Relaxed structures from a DFT study of an O vacancy near the interface of amorphous SiO2 on amorphous InGaZnO4

They can include metastable forms and reference structures, such as a clean host or a free molecule. Learned potentials proposed many of the starting structures, and made any amorphous part.

A reaction's end (Ga20HIn20O149Si35Zn20, charge +1), relaxed in r2SCAN:
245
Lattice="11 0 0 0 11 0 0 0 26.3236" pbc="T T T"
Si 9.415 10.141 0.086
O 7.727 10.031 0.234
H 3.908 7.394 0.312
O 9.913 0.598 0.395
O 6.809 1.874 0.406
O 1.352 7.532 0.499
Zn 8.904 2.157 0.578
O 4.817 3.776 0.623
Zn 0.412 5.744 0.592
O 2.245 2.532 0.705
Ga 6.304 0.168 0.765
O 2.357 10.505 0.844
O 9.494 6.036 0.891
O 6.563 7.496 1.013
O 10.045 9.077 1.155
In 5.854 5.577 1.362
In 8.668 7.617 1.785
Zn 2.906 3.914 1.967
Ga 0.81 8.661 1.994
In 1.904 1.021 2.191
O 8.978 3.223 2.174
O 0.961 4.722 2.205
O 5.942 10.719 2.48
O 4.126 5.345 2.668
Zn 4.466 9.358 2.706
Ga 10.615 3.577 2.876
O 2.58 8.421 2.859
O 10.801 7.433 3.108
O 0.685 10.258 3.096
O 5.874 2.711 3.172
O 0.393 1.981 3.288
Zn 7.757 2.487 3.427
O 6.747 5.473 3.413
O 3.43 10.897 3.42
O 3.067 2.554 3.475
O 8.065 8.566 3.496
Zn 3.507 6.927 3.736
Ga 5.289 4.325 3.801
Zn 7.346 10.288 3.837
Zn 0.669 5.873 3.938
In 4.977 1.102 4.093
O 8.462 0.838 4.208
O 5.004 8.153 4.226
Ga 2.124 9.843 4.206
Zn 6.685 7.289 4.417
O 10.269 4.476 4.514
In 10.554 0.592 4.622
In 9.744 8.099 4.812
O 2.283 6.095 4.967
Ga 2.478 2.167 5.194
O 6.138 10.796 5.309
O 1.644 0.523 5.424
In 8.31 4.869 5.379
O 7.184 3.154 5.527
O 4.705 4.603 5.494
O 8.218 6.861 5.507
O 2.522 8.957 5.725
O 10.388 9.8 5.675
O 4.183 1.855 5.938
Zn 5.039 9.204 6.02
O 0.016 6.96 6.128
O 10.024 1.838 6.289
O 1.792 3.52 6.298
Ga 3.067 4.955 6.327
In 7.868 1.218 6.357
Zn 10.801 3.625 6.366
Ga 1.753 7.482 6.522
Ga 5.564 3.51 6.789
O 6.141 7.951 7.086
O 9.381 4.792 7.269
In 1.982 10.437 7.296
O 2.895 6.37 7.457
O 8.134 10.518 7.538
O 6.093 1.821 7.596
Zn 10 9.779 7.587
O 4.189 10.112 7.571
Ga 4.469 0.93 7.693
O 6.557 4.89 7.667
Ga 10.052 6.534 7.674
O 3.937 3.889 7.909
Ga 7.456 8.851 7.948
O 9.149 8.054 8.148
O 2.703 1.231 8.23
O 1.453 8.563 8.188
Zn 10.295 1.601 8.338
O 8.448 2.232 8.445
Zn 5.687 6.597 8.437
O 0.26 10.947 8.43
Ga 2.338 2.998 8.47
Ga 7.918 4.032 8.63
O 0.493 3.19 8.758
O 0.369 6.05 8.872
Ga 6.8 1.471 9.409
In 2.273 6.949 9.433
O 4.316 7.617 9.524
O 5.021 0.696 9.674
O 6.852 9.098 9.686
Ga 10.752 4.562 9.771
In 4.755 9.59 9.784
O 6.585 3.3 9.93
Zn 4.796 4.083 9.875
O 8.925 4.924 9.922
Zn 0.879 9.639 10.003
O 3.086 3.023 10.253
O 6.284 6.126 10.438
O 3.485 5.534 10.604
O 2.816 10.113 10.734
O 7.655 0.736 10.861
O 10.301 10.384 10.869
In 3.108 1.115 10.987
In 8.347 9.703 10.979
O 1.367 8.005 11.098
Ga 7.925 5.864 11.242
Ga 4.772 6.729 11.342
O 9.762 2.568 11.425
O 0.535 4.956 11.386
Zn 2.365 4.255 11.571
O 8.973 7.309 11.685
In 7.723 2.66 11.842
Ga 10.568 0.941 11.859
O 1.264 1.639 11.987
O 4.767 8.523 12.035
O 5.69 2.538 12.357
In 0.139 6.921 12.377
O 7.614 4.649 12.595
Zn 10.542 3.863 12.678
In 2.698 8.946 12.737
O 7.604 9.511 12.907
O 3.594 1.116 13.056
O 4.582 5.74 13.086
O 9.919 0.089 13.433
O 2.199 6.882 13.395
Si 5.097 1.55 13.536
O 2.474 4.184 13.495
Ga 5.767 9.209 13.529
O 5.93 0.155 13.644
Zn 8.526 7.904 13.575
O 10.238 5.533 13.682
O 10.419 8.425 13.711
O 1.378 10.201 13.741
Zn 7.904 0.224 13.879
In 5.959 4.229 13.917
Si 3.131 5.646 13.911
In 1.908 2.051 14.014
O 8.219 2.14 14.055
O 10.86 2.705 14.173
Si 10.848 9.923 14.15
O 6.626 7.726 14.368
O 4.088 9.219 14.504
O 5.084 2.539 14.789
Si 9.472 2.591 15.017
Si 9.773 5.502 15.23
O 8.658 6.691 15.425
O 3.454 5.682 15.495
O 9.115 4.072 15.583
O 6.385 5.294 15.558
Si 7 6.741 15.616
O 10.423 10.077 15.725
O 2.109 2.06 15.993
Si 4.071 9.711 16.067
O 0.054 5.763 16.161
O 5.412 10.6 16.242
O 9.744 1.597 16.257
O 7.932 10.806 16.39
O 2.769 10.557 16.473
Si 9.538 0.048 16.661
Si 3.623 5.14 17.018
O 6.651 7.445 17.022
Si 2.494 1.027 17.138
O 4.429 3.765 17.067
O 4.223 8.494 17.105
Si 6.545 0.209 17.192
O 6.342 1.804 17.363
O 2.125 4.965 17.628
Si 0.627 5.566 17.647
Si 4.997 2.543 17.927
Si 5.271 7.531 17.869
O 3.821 1.433 18
O 4.475 6.139 17.976
O 1.3 0.913 18.224
O 9.918 10.808 18.204
O 0.657 7.048 18.306
O 10.639 4.609 18.508
O 6.541 10.541 18.665
Si 10.95 0.735 19.059
O 10.152 2.121 19.303
O 5.772 8.102 19.311
O 5.404 3.101 19.406
O 2.703 8.171 19.612
Si 1.264 7.432 19.738
Si 10.41 3.632 19.77
Si 5.955 9.632 19.853
O 4.455 10.028 20.338
O 0.301 0.067 20.482
O 3.17 3.986 20.453
O 0.275 8.437 20.53
O 1.479 6.086 20.594
O 0.703 3.602 20.727
Si 4.757 3.866 20.654
O 9.165 4.158 20.695
O 5.279 5.394 20.843
Si 3.437 8.895 20.868
Si 1.861 4.623 21.125
O 6.869 9.799 21.17
Si 0.71 9.776 21.344
O 2.288 9.669 21.704
O 4.154 7.729 21.762
O 5.048 3.055 22.025
Si 5.099 6.45 22.05
Si 8.915 3.98 22.275
O 6.603 6.955 22.338
O 7.625 3.071 22.561
O 2.044 4.79 22.726
Si 6.884 10.403 22.683
O 6.174 0.85 22.795
O 9.011 8.078 22.788
O 10.965 9.843 22.762
Si 6.189 2.444 22.976
O 10.254 3.428 22.986
O 8.659 5.432 23.047
O 8.458 10.655 23.024
Si 7.961 6.923 23.159
O 4.495 5.643 23.357
Si 9.536 9.511 23.376
O 6.234 9.37 23.73
Si 3.061 5.098 23.931
O 5.851 2.849 24.514
Si 10.693 3.415 24.55
O 0.887 2.354 24.765
O 3.12 3.716 24.794
O 7.687 6.975 24.771
O 2.536 6.343 24.855
O 9.703 9.441 24.978
O 3.135 0.946 25.097
O 0.008 4.917 25.143
O 2.89 9.074 25.114
O 9.266 3.13 25.301
Si 2.381 2.387 25.408
In 8.796 5.245 25.471
In 6.463 8.568 25.544
Si 2.653 7.623 25.834
Si 3.295 10.497 25.864
Si 6.051 3.204 26.073
O 4.919 10.255 26.222
O 7.044 4.502 26.272

A reaction's end (Ga20HIn20O149Si35Zn20, charge +1), relaxed in r2SCAN:
245
Lattice="11 0 0 0 11 0 0 0 26.3236" pbc="T T T"
Si 9.406 10.121 0.139
O 4.84 10.241 0.084
O 7.702 10.068 0.251
O 6.738 1.942 0.427
O 9.881 0.574 0.514
O 4.548 3.655 0.526
Zn 0.428 5.638 0.605
In 4.928 5.856 0.575
O 1.518 7.359 0.593
Zn 8.864 2.131 0.677
O 2.138 2.416 0.705
Ga 6.291 0.226 0.798
O 2.128 10.304 0.835
O 9.521 5.957 0.975
O 6.646 7.494 1.128
O 10.091 9.022 1.142
H 6.265 7.902 1.926
Ga 0.968 8.719 1.93
Zn 2.981 3.825 1.992
In 8.89 7.513 2.031
In 1.837 0.963 2.189
O 9.026 3.219 2.24
O 1.05 4.688 2.234
O 6.046 10.789 2.525
O 4.314 5.4 2.587
Zn 4.558 9.444 2.797
Ga 10.672 3.589 2.927
O 2.677 8.454 2.874
O 10.899 7.462 3.111
O 6 2.847 3.156
O 0.715 10.24 3.156
O 3.462 10.958 3.327
O 0.43 1.988 3.355
O 3.118 2.526 3.453
Zn 7.847 2.487 3.559
Ga 5.582 4.556 3.698
Zn 3.659 6.946 3.69
O 8.173 8.56 3.657
O 7.055 5.646 3.922
In 5.009 1.238 4.019
Zn 0.77 5.893 3.975
Zn 7.37 10.282 3.951
O 5.17 8.155 4.14
Ga 2.211 9.882 4.217
O 8.541 0.804 4.308
O 10.349 4.525 4.541
In 10.635 0.61 4.713
O 2.427 6.144 4.921
Zn 6.825 7.393 4.913
In 9.951 8.209 4.867
Ga 2.557 2.224 5.193
O 6.035 10.827 5.261
O 1.777 0.554 5.416
O 4.792 4.598 5.393
In 8.383 4.955 5.432
O 7.31 3.135 5.571
O 2.747 9.001 5.71
O 10.722 9.822 5.801
O 4.274 1.93 5.928
O 8.586 6.988 5.878
Zn 4.963 9.281 5.977
O 0.212 6.981 6.099
O 1.881 3.587 6.275
Ga 3.196 4.998 6.266
In 7.981 1.283 6.439
O 10.149 1.868 6.353
Zn 10.888 3.672 6.393
Ga 1.92 7.533 6.51
Ga 5.632 3.505 6.701
O 6.192 7.936 6.913
O 9.458 4.787 7.304
O 8.231 10.422 7.299
In 2.015 10.488 7.29
O 3.058 6.404 7.432
Ga 10.039 6.622 7.539
O 6.154 1.822 7.62
O 6.618 4.912 7.613
O 4.238 10.152 7.613
Ga 4.517 0.971 7.673
Zn 10.081 9.802 7.672
O 4.029 3.926 7.883
Ga 7.523 8.816 7.851
O 1.558 8.607 8.147
O 2.749 1.295 8.178
Zn 5.641 6.6 8.348
O 9.222 8.111 8.295
Zn 10.386 1.663 8.405
Ga 2.409 3.064 8.438
O 8.505 2.224 8.471
O 0.334 10.994 8.497
Ga 7.958 4.039 8.614
O 0.565 3.269 8.736
O 0.392 6.144 8.784
Ga 6.789 1.494 9.448
In 2.297 6.981 9.398
O 4.36 7.646 9.485
O 6.857 9.156 9.55
O 5.016 0.739 9.702
Ga 10.781 4.676 9.682
Zn 4.837 4.128 9.842
In 4.766 9.626 9.764
O 6.623 3.329 9.922
O 8.947 4.922 9.925
Zn 0.927 9.675 10.027
O 3.128 3.06 10.233
O 6.282 6.124 10.408
O 3.486 5.576 10.573
O 2.838 10.139 10.739
O 7.668 0.717 10.86
In 8.357 9.639 10.905
O 10.3 10.358 10.859
In 3.137 1.15 10.976
O 1.385 8.019 11.081
Ga 7.925 5.866 11.214
O 0.539 4.989 11.335
Ga 4.781 6.748 11.316
O 9.773 2.547 11.409
Zn 2.37 4.288 11.53
O 8.959 7.324 11.653
Ga 10.57 0.922 11.835
In 7.746 2.678 11.831
O 1.269 1.625 11.961
O 4.765 8.526 12.025
O 5.709 2.523 12.34
In 0.139 6.929 12.352
Zn 10.576 3.857 12.624
O 7.603 4.668 12.58
In 2.696 8.953 12.733
O 7.573 9.491 12.825
O 3.601 1.126 13.051
O 4.567 5.744 13.069
O 9.918 0.081 13.412
O 2.186 6.887 13.385
Si 5.106 1.553 13.529
O 2.456 4.187 13.457
Zn 8.508 7.911 13.55
Ga 5.753 9.215 13.524
O 5.927 0.149 13.65
O 10.232 5.523 13.645
Zn 7.905 0.221 13.727
O 10.402 8.416 13.689
O 1.363 10.19 13.748
In 5.952 4.24 13.894
Si 3.115 5.644 13.892
In 1.901 2.049 13.99
O 8.212 2.121 14.005
O 10.852 2.7 14.145
Si 10.83 9.911 14.143
O 6.631 7.763 14.383
O 4.07 9.225 14.504
O 5.095 2.551 14.774
Si 9.458 2.568 14.977
Si 9.75 5.476 15.189
O 8.644 6.672 15.401
O 9.08 4.049 15.531
O 6.351 5.313 15.537
O 3.419 5.662 15.481
Si 6.99 6.748 15.613
O 10.368 10.051 15.707
O 2.108 2.047 15.968
O 0.024 5.709 16.139
Si 4.041 9.708 16.073
O 9.708 1.57 16.22
O 5.372 10.607 16.257
O 2.731 10.54 16.496
O 7.892 10.775 16.462
Si 9.497 0.026 16.654
Si 3.586 5.124 17.006
O 6.636 7.432 17.03
Si 2.462 1.026 17.133
O 4.394 3.75 17.059
O 4.202 8.48 17.1
Si 6.501 0.195 17.227
O 6.31 1.793 17.389
O 2.087 4.952 17.623
Si 0.577 5.524 17.633
Si 4.96 2.536 17.93
Si 5.246 7.511 17.862
O 3.783 1.428 18.008
O 4.444 6.121 17.963
O 1.255 0.967 18.211
O 9.917 10.783 18.188
O 0.58 7.01 18.289
O 10.591 4.564 18.5
O 6.441 10.535 18.707
Si 10.915 0.733 19.05
O 10.057 2.086 19.31
O 5.726 8.069 19.319
O 5.355 3.103 19.41
O 2.624 8.079 19.641
Si 1.157 7.391 19.732
Si 10.344 3.596 19.769
Si 5.872 9.595 19.879
O 3.131 4.074 20.412
O 4.363 9.947 20.374
O 0.296 0.059 20.465
O 0.176 8.429 20.493
O 1.296 6.044 20.606
O 0.666 3.512 20.688
Si 4.706 3.867 20.654
O 9.138 4.163 20.729
O 5.302 5.362 20.897
Si 3.352 8.806 20.898
Si 1.772 4.589 21.084
O 6.775 9.758 21.208
Si 0.634 9.748 21.327
O 2.198 9.579 21.731
O 4.063 7.641 21.802
O 4.923 3.021 22.021
Si 5.028 6.383 22.116
Si 8.827 3.979 22.301
O 7.506 3.095 22.527
O 6.485 6.938 22.518
O 1.926 4.698 22.688
O 10.863 9.831 22.731
Si 6.793 10.401 22.703
O 6.095 0.852 22.78
O 8.909 8.065 22.868
Si 6.089 2.444 22.971
O 10.13 3.372 23.037
O 8.57 5.412 23.113
O 8.366 10.642 23.053
Si 7.887 6.894 23.267
O 4.386 5.51 23.369
Si 9.458 9.513 23.399
O 6.115 9.424 23.792
Si 2.949 4.918 23.89
O 5.771 2.832 24.516
Si 10.545 3.351 24.606
O 2.975 3.508 24.705
O 0.706 2.241 24.822
O 2.413 6.146 24.843
O 7.641 6.985 24.892
O 9.676 9.489 24.996
O 2.969 0.75 25.148
O 10.892 4.832 25.208
O 3.07 8.822 25.258
Si 2.228 2.223 25.413
O 9.097 3.1 25.36
In 6.466 8.63 25.583
In 8.629 5.182 25.652
Si 2.774 7.335 25.873
Si 3.217 10.333 25.956
Si 5.903 3.218 26.085
O 6.708 4.647 26.258

A reaction's end (Ga20HIn20O149Si35Zn20, charge +1), relaxed in HSE06:
245
Lattice="11 0 0 0 11 0 0 0 26.3236" pbc="T T T"
Si 9.409 10.13 0.067
O 7.723 10.007 0.224
H 3.876 7.467 0.325
O 9.9 0.585 0.361
O 6.825 1.866 0.402
O 1.33 7.569 0.502
Zn 8.915 2.156 0.562
O 4.844 3.754 0.604
Zn 0.369 5.786 0.593
Ga 6.302 0.162 0.74
O 2.232 2.558 0.711
O 9.452 6.075 0.867
O 6.515 7.474 0.938
O 2.505 10.564 0.892
O 10.02 9.073 1.15
In 5.807 5.555 1.306
In 8.59 7.647 1.715
Zn 2.799 3.938 2.012
Ga 0.768 8.648 2.025
In 1.913 1.04 2.202
O 8.959 3.219 2.167
O 0.894 4.738 2.212
O 5.904 10.709 2.447
O 4.064 5.34 2.638
Zn 4.406 9.378 2.709
Ga 10.578 3.573 2.889
O 2.543 8.431 2.875
O 10.786 7.431 3.127
O 0.678 10.272 3.071
O 5.831 2.698 3.2
O 0.355 1.969 3.256
O 6.663 5.466 3.31
Zn 7.722 2.515 3.416
O 8.028 8.557 3.446
O 3.009 2.56 3.487
O 3.409 10.909 3.482
Zn 3.474 6.928 3.731
Ga 5.231 4.325 3.764
Zn 7.335 10.296 3.796
Zn 0.634 5.868 3.961
In 4.974 1.083 4.107
O 8.432 0.857 4.193
O 4.975 8.154 4.224
Ga 2.084 9.851 4.214
Zn 6.651 7.246 4.295
O 10.246 4.46 4.536
In 10.521 0.601 4.598
In 9.688 8.075 4.788
O 2.261 6.091 4.978
Ga 2.461 2.14 5.205
O 6.149 10.79 5.295
O 1.589 0.518 5.433
O 8.162 6.832 5.427
O 7.186 3.169 5.525
O 4.687 4.588 5.48
In 8.32 4.86 5.46
O 10.269 9.807 5.607
O 2.44 8.961 5.734
O 4.162 1.828 5.926
Zn 5.08 9.193 6.018
O 10.982 6.987 6.136
In 7.853 1.218 6.338
O 9.996 1.833 6.28
O 1.792 3.507 6.302
Ga 3.055 4.946 6.324
Zn 10.8 3.609 6.38
Ga 1.729 7.472 6.532
Ga 5.564 3.522 6.781
O 6.156 7.973 7.134
O 9.396 4.814 7.299
In 1.974 10.427 7.302
O 2.85 6.346 7.465
Zn 9.976 9.798 7.527
O 6.08 1.83 7.572
O 4.181 10.108 7.55
O 8.114 10.551 7.556
Ga 4.46 0.926 7.675
O 6.566 4.886 7.665
Ga 10.062 6.557 7.7
O 3.931 3.873 7.902
Ga 7.46 8.885 7.982
O 9.143 8.073 8.133
O 2.694 1.22 8.202
O 1.464 8.559 8.211
Zn 10.277 1.592 8.333
O 8.431 2.241 8.442
O 0.24 10.928 8.41
Ga 2.33 2.977 8.462
Zn 5.725 6.612 8.466
O 0.487 3.193 8.749
Ga 7.904 4.026 8.654
O 0.364 6.069 8.9
Ga 6.781 1.484 9.389
In 2.283 6.953 9.441
O 4.317 7.62 9.539
O 5.014 0.69 9.644
O 6.849 9.132 9.712
Ga 10.756 4.566 9.766
In 4.739 9.594 9.757
O 6.566 3.301 9.928
Zn 4.768 4.053 9.86
O 8.927 4.894 9.939
Zn 0.861 9.619 10.01
O 3.063 2.994 10.25
O 6.313 6.156 10.45
O 3.504 5.525 10.596
O 2.83 10.114 10.74
O 7.637 0.765 10.84
O 10.292 10.395 10.882
In 3.107 1.105 11.021
In 8.327 9.775 10.991
O 1.375 7.989 11.116
Ga 7.939 5.846 11.257
Ga 4.785 6.723 11.344
O 0.535 4.938 11.386
O 9.766 2.531 11.465
Zn 2.369 4.26 11.564
O 9.006 7.257 11.716
Ga 10.587 0.922 11.911
In 7.733 2.642 11.851
O 1.281 1.613 12.03
O 4.76 8.5 12.06
O 5.713 2.522 12.362
In 0.141 6.904 12.389
O 7.612 4.621 12.591
Zn 10.55 3.845 12.687
In 2.708 8.914 12.748
O 7.609 9.511 12.904
O 3.614 1.136 13.071
O 4.596 5.719 13.085
O 2.219 6.861 13.395
O 9.938 0.053 13.466
Si 5.122 1.546 13.543
O 2.496 4.174 13.49
Ga 5.775 9.198 13.534
Zn 8.537 7.901 13.567
O 5.943 0.148 13.653
O 10.27 5.509 13.702
O 10.431 8.397 13.736
O 1.392 10.145 13.755
Zn 7.915 0.203 13.947
In 5.975 4.225 13.918
Si 3.151 5.631 13.911
In 1.938 2.076 14.035
O 8.253 2.12 14.068
O 10.885 2.69 14.186
Si 10.867 9.888 14.178
O 6.659 7.737 14.39
O 4.11 9.219 14.515
O 5.123 2.539 14.787
Si 9.5 2.575 15.028
Si 9.795 5.484 15.244
O 8.679 6.667 15.428
O 6.402 5.296 15.543
O 3.469 5.663 15.493
O 9.146 4.053 15.597
Si 7.03 6.732 15.621
O 10.438 10.052 15.751
O 2.13 2.025 16.005
Si 4.101 9.704 16.076
O 0.067 5.761 16.179
O 5.433 10.605 16.249
O 9.779 1.581 16.264
O 7.951 10.821 16.389
O 2.799 10.536 16.5
Si 9.561 0.039 16.674
Si 3.639 5.136 17.018
O 6.689 7.418 17.035
O 4.433 3.756 17.074
O 4.27 8.482 17.099
Si 6.562 0.213 17.198
Si 2.514 1.004 17.156
O 6.349 1.802 17.385
O 2.143 4.975 17.63
Si 0.645 5.573 17.659
Si 5.002 2.541 17.94
Si 5.306 7.516 17.867
O 3.833 1.428 18.016
O 4.498 6.133 17.967
O 1.321 0.883 18.237
O 9.927 10.811 18.22
O 0.678 7.055 18.313
O 10.662 4.618 18.523
O 6.571 10.529 18.656
Si 10.969 0.73 19.071
O 10.194 2.126 19.305
O 5.799 8.094 19.307
O 5.4 3.108 19.414
O 2.723 8.189 19.608
Si 1.293 7.44 19.738
Si 10.426 3.638 19.777
Si 5.986 9.622 19.843
O 4.493 10.024 20.336
O 0.308 0.065 20.496
O 3.167 3.96 20.493
O 0.306 8.438 20.538
O 1.523 6.094 20.584
Si 4.756 3.86 20.669
O 9.165 4.145 20.686
O 0.702 3.63 20.753
O 5.259 5.392 20.851
Si 3.461 8.906 20.862
Si 1.871 4.636 21.144
O 6.916 9.796 21.141
Si 0.736 9.776 21.35
O 2.317 9.689 21.693
O 4.167 7.739 21.757
O 5.071 3.049 22.027
Si 5.101 6.456 22.05
Si 8.923 3.983 22.267
O 6.61 6.945 22.321
O 7.641 3.072 22.565
Si 6.926 10.401 22.649
O 2.044 4.835 22.739
O 6.213 0.842 22.758
O 9.026 8.075 22.762
O 10.998 9.822 22.771
Si 6.212 2.43 22.966
O 10.258 3.443 22.986
O 8.665 5.437 23.023
O 8.497 10.651 22.997
Si 7.972 6.926 23.132
O 4.492 5.672 23.365
Si 9.557 9.5 23.361
O 6.277 9.365 23.685
Si 3.055 5.146 23.945
O 5.864 2.804 24.504
Si 10.697 3.448 24.547
O 7.7 6.984 24.74
O 0.895 2.399 24.767
O 3.112 3.77 24.814
O 2.541 6.401 24.859
O 9.698 9.424 24.964
O 3.13 0.993 25.091
O 10.992 4.953 25.136
O 2.852 9.133 25.121
O 9.282 3.156 25.303
Si 2.383 2.431 25.418
In 8.787 5.258 25.453
In 6.463 8.574 25.494
Si 2.628 7.682 25.839
Si 3.329 10.546 25.847
Si 6.072 3.19 26.053
O 4.96 10.286 26.119
O 7.04 4.503 26.225

A reaction's end (Ga20HIn20O149Si35Zn20, charge +1), relaxed in HSE06:
245
Lattice="11 0 0 0 11 0 0 0 26.3236" pbc="T T T"
O 4.838 10.27 0.033
Si 9.401 10.135 0.109
O 7.701 10.08 0.247
O 6.719 1.95 0.43
O 9.871 0.589 0.454
O 4.547 3.667 0.515
Zn 0.412 5.66 0.594
In 4.913 5.85 0.582
O 1.528 7.366 0.597
Zn 8.851 2.14 0.652
O 2.143 2.397 0.702
Ga 6.268 0.229 0.779
O 2.151 10.306 0.841
O 9.501 5.982 0.968
O 6.637 7.51 1.065
O 10.104 9.051 1.113
H 6.286 7.956 1.848
Ga 0.995 8.738 1.92
Zn 2.97 3.812 1.994
In 8.924 7.556 2.003
In 1.847 0.96 2.195
O 9.021 3.201 2.235
O 1.026 4.681 2.22
O 6.028 10.776 2.502
O 4.307 5.389 2.593
Zn 4.553 9.442 2.837
Ga 10.662 3.577 2.919
O 2.677 8.458 2.887
O 10.898 7.481 3.1
O 0.724 10.246 3.141
O 5.977 2.829 3.189
O 0.411 1.97 3.332
O 3.452 10.957 3.35
O 3.09 2.512 3.456
Zn 7.832 2.493 3.556
O 8.172 8.566 3.616
Ga 5.557 4.538 3.716
Zn 3.645 6.938 3.7
O 7.031 5.611 3.935
Zn 0.762 5.89 3.948
Zn 7.367 10.295 3.931
In 4.997 1.221 4.032
O 5.153 8.139 4.17
Ga 2.193 9.885 4.228
O 8.527 0.817 4.323
O 10.339 4.522 4.527
In 10.621 0.62 4.704
In 9.934 8.196 4.85
O 2.404 6.14 4.927
Zn 6.819 7.379 4.883
Ga 2.548 2.207 5.2
O 6.014 10.803 5.235
O 1.75 0.547 5.423
O 4.766 4.585 5.408
In 8.388 4.959 5.419
O 7.311 3.153 5.588
O 2.709 9.003 5.722
O 8.564 6.986 5.828
O 10.666 9.828 5.755
O 4.259 1.913 5.921
Zn 4.967 9.269 5.992
O 0.19 7.004 6.107
O 10.145 1.874 6.347
O 1.869 3.579 6.259
Ga 3.168 4.989 6.272
In 7.992 1.313 6.447
Zn 10.88 3.68 6.385
Ga 1.899 7.533 6.521
Ga 5.628 3.521 6.714
O 6.203 7.95 6.946
O 9.45 4.811 7.293
In 2.008 10.486 7.299
O 8.214 10.462 7.318
O 3.008 6.386 7.441
Ga 10.041 6.628 7.549
O 6.138 1.832 7.613
O 6.601 4.91 7.641
Zn 10.067 9.815 7.632
O 4.227 10.159 7.612
Ga 4.503 0.976 7.66
O 4.005 3.909 7.889
Ga 7.52 8.853 7.864
O 2.737 1.291 8.155
O 1.564 8.612 8.162
O 9.211 8.123 8.255
Zn 10.385 1.669 8.402
Zn 5.686 6.625 8.387
O 8.495 2.241 8.461
Ga 2.401 3.046 8.457
O 0.32 10.984 8.487
Ga 7.95 4.042 8.619
O 0.562 3.279 8.738
O 0.382 6.159 8.801
Ga 6.759 1.516 9.44
In 2.3 6.987 9.405
O 4.356 7.655 9.499
O 6.855 9.185 9.563
O 5.001 0.74 9.693
Ga 10.784 4.685 9.687
In 4.75 9.634 9.745
Zn 4.816 4.106 9.832
O 6.612 3.336 9.928
O 8.95 4.906 9.926
Zn 0.916 9.666 10.042
O 3.111 3.033 10.248
O 6.307 6.162 10.421
O 3.502 5.572 10.566
O 7.655 0.748 10.835
O 2.847 10.141 10.753
In 8.333 9.717 10.91
O 10.29 10.373 10.874
In 3.147 1.14 11.022
O 1.391 8.004 11.097
Ga 7.939 5.852 11.221
O 0.54 4.98 11.34
Ga 4.79 6.746 11.319
O 9.781 2.518 11.448
Zn 2.377 4.299 11.531
O 8.99 7.28 11.678
In 7.758 2.662 11.84
Ga 10.59 0.908 11.888
O 1.288 1.599 12.009
O 4.757 8.507 12.053
O 5.735 2.505 12.349
In 0.137 6.917 12.363
Zn 10.583 3.845 12.639
O 7.604 4.643 12.571
In 2.704 8.921 12.747
O 7.576 9.497 12.817
O 3.623 1.149 13.079
O 4.579 5.726 13.069
O 9.936 0.047 13.446
O 2.204 6.868 13.387
Si 5.136 1.552 13.545
O 2.475 4.181 13.459
Zn 8.517 7.911 13.535
Ga 5.761 9.207 13.532
O 5.941 0.143 13.67
O 10.257 5.504 13.665
O 10.409 8.39 13.712
Zn 7.919 0.201 13.799
O 1.376 10.134 13.764
In 5.972 4.242 13.893
Si 3.134 5.633 13.897
In 1.93 2.077 14.015
O 8.247 2.104 14.018
O 10.877 2.688 14.162
Si 10.847 9.877 14.169
O 6.67 7.78 14.405
O 4.091 9.222 14.519
O 5.142 2.559 14.778
Si 9.486 2.553 14.991
Si 9.771 5.461 15.205
O 8.667 6.651 15.415
O 9.11 4.031 15.548
O 6.366 5.323 15.52
O 3.435 5.646 15.483
Si 7.022 6.745 15.62
O 10.38 10.025 15.731
O 2.125 2.013 15.984
Si 4.068 9.699 16.084
O 9.738 1.55 16.228
O 0.04 5.705 16.154
O 5.389 10.608 16.27
O 2.759 10.519 16.521
O 7.908 10.786 16.468
Si 9.516 0.013 16.668
Si 3.603 5.122 17.01
O 6.671 7.412 17.044
O 4.399 3.742 17.072
O 4.243 8.469 17.102
Si 6.517 0.197 17.238
Si 2.481 1.002 17.152
O 6.316 1.791 17.412
O 2.106 4.966 17.628
Si 0.593 5.525 17.644
Si 4.965 2.531 17.946
Si 5.279 7.498 17.864
O 3.793 1.421 18.025
O 4.47 6.114 17.957
O 1.275 0.93 18.227
O 9.928 10.771 18.202
O 0.584 7.006 18.304
O 10.614 4.555 18.504
O 6.462 10.526 18.708
Si 10.931 0.716 19.06
O 10.087 2.076 19.303
O 5.752 8.061 19.318
O 5.352 3.102 19.423
O 2.628 8.076 19.647
Si 1.165 7.386 19.743
Si 10.356 3.585 19.765
Si 5.888 9.585 19.873
O 3.126 4.059 20.433
O 4.381 9.931 20.366
O 0.298 0.049 20.48
O 0.192 8.424 20.508
O 1.309 6.039 20.611
O 0.663 3.514 20.702
Si 4.701 3.86 20.666
O 9.134 4.136 20.706
O 5.29 5.355 20.906
Si 3.363 8.803 20.896
Si 1.77 4.585 21.097
O 6.793 9.76 21.195
Si 0.652 9.742 21.336
O 2.218 9.585 21.727
O 4.066 7.639 21.802
O 4.925 3.013 22.027
Si 5.021 6.378 22.12
Si 8.826 3.979 22.279
O 7.503 3.109 22.523
O 6.476 6.932 22.521
O 1.917 4.704 22.697
O 10.89 9.811 22.745
Si 6.824 10.413 22.679
O 6.122 0.857 22.762
O 8.905 8.073 22.829
Si 6.098 2.445 22.968
O 10.12 3.375 23.029
O 8.399 10.655 23.006
O 8.583 5.424 23.052
Si 7.898 6.892 23.229
O 4.372 5.512 23.371
Si 9.464 9.509 23.372
O 6.163 9.438 23.775
Si 2.939 4.92 23.897
O 5.776 2.819 24.513
Si 10.528 3.378 24.597
O 2.962 3.507 24.706
O 0.687 2.272 24.833
O 2.41 6.146 24.853
O 7.67 6.979 24.855
O 9.634 9.475 24.974
O 2.929 0.745 25.129
O 10.863 4.858 25.195
O 3.068 8.82 25.261
Si 2.211 2.223 25.408
O 9.082 3.136 25.352
In 6.526 8.638 25.544
In 8.615 5.2 25.655
Si 2.783 7.335 25.878
Si 3.215 10.337 25.941
Si 5.898 3.225 26.075
O 6.694 4.658 26.238
